Computed properties of Ru3NiGa2 (P-3m1)

This crystal was built from Rh3NiGa2 (P-3m1; itself a constructed crystal) by replacing Rh by Ru.

Method
The geometry is from r2SCAN (VASP, 450 eV cutoff) under symmetry constraints. Values from the machine-learned potential PET-OMat-S and BEEF-vdW (VASP) follow a separate relaxation.

Computing times, on virtual CPUs of a shared AMD EPYC server
Method | k-points | One run
r2SCAN (VASP) | 11×11×8 | not given
BEEF-vdW (VASP) | 11×11×8 | not given
RPA@PBEsol (VASP) | n/a | not given
PET-OMat-S | n/a | under 1 s on 1 CPU
PBEsol+DMFT (w2dynamics) | 14×14×10 | 21 min on 8 CPUs
One run is the wall time to compute the 6-atom cell from scratch, at fixed geometry with those k-points, plus any analysis of its bands, orbitals and charges, which differs between methods. The RPA's time for a cell covers about twenty starts of its program, on the primitive cell and several k-meshes, which count as one run. DMFT's k-points and times are for primitive cells, which can have fewer atoms, and one run covers its bands and all the iterations of its loop.

The properties listed below are for a state with no moment on Ni. BEEF-vdW is a GGA with nonlocal correlation for dispersion forces, fitted with surface chemistry in mind. The density of states is a broadened average over interpolated bands, and can be 20% or more from the value at the Fermi level itself.

Structure
The crystal is trigonal (P-3m1). Its primitive cell in JSON:
{"lattice_angstrom": [[3.6276, 2.0944, 0.0], [-3.6276, 2.0944, 0.0], [0.0, 0.0, 5.1508]], "species": ["Ni", "Ga", "Ga", "Ru", "Ru", "Ru"], "fractional": [[0.0, 0.0, 0.0], [0.3333, 0.6667, 0.6678], [0.6667, 0.3333, 0.3322], [0.0, 0.0, 0.5], [0.3333, 0.6667, 0.1571], [0.6667, 0.3333, 0.8429]]}

Properties
Property | Method and value
Formation energy (eV/atom) | r2SCAN gives −0.155, PET-OMat-S gives −0.106, BEEF-vdW gives −0.134
Volume per atom (Å³) | r2SCAN gives 13.04, PET-OMat-S gives 13.40, BEEF-vdW gives 13.52
Bulk modulus (GPa) | PET-OMat-S gives 206
Density of states at E_F (states/eV per atom) | r2SCAN gives 0.86, BEEF-vdW gives 1.00

It has no band gap in r2SCAN, and the states at the Fermi level are mainly Ru d. Dynamical mean-field theory (PBEsol+DMFT in w2dynamics; U = 8.5 eV and J = 0.93 eV on Ni d; U = 4.7 eV and J = 0.62 eV on Ru d) describes the paramagnet at 600 K. Such results depend on U and J. The paramagnet is a Fermi liquid. It has a mass enhancement of 1.3 and no large unscreened d moment.

Stability
At 0 K, PET-OMat-S finds no imaginary vibration in a supercell of 48 atoms. The RPA's numerical error is about 5 meV per atom in a crystal with a clear gap and 15 in one without (40 in a magnetic metal), or at times three times that, so it doesn't resolve smaller differences. Its formation energies count from magnetic elements whose own energies can be 0.1 to 0.2 eV per atom off. In RPA@PBEsol (VASP), at the r2SCAN geometry and so with some strain energy, this crystal's formation energy from the elements is −0.171 eV/atom.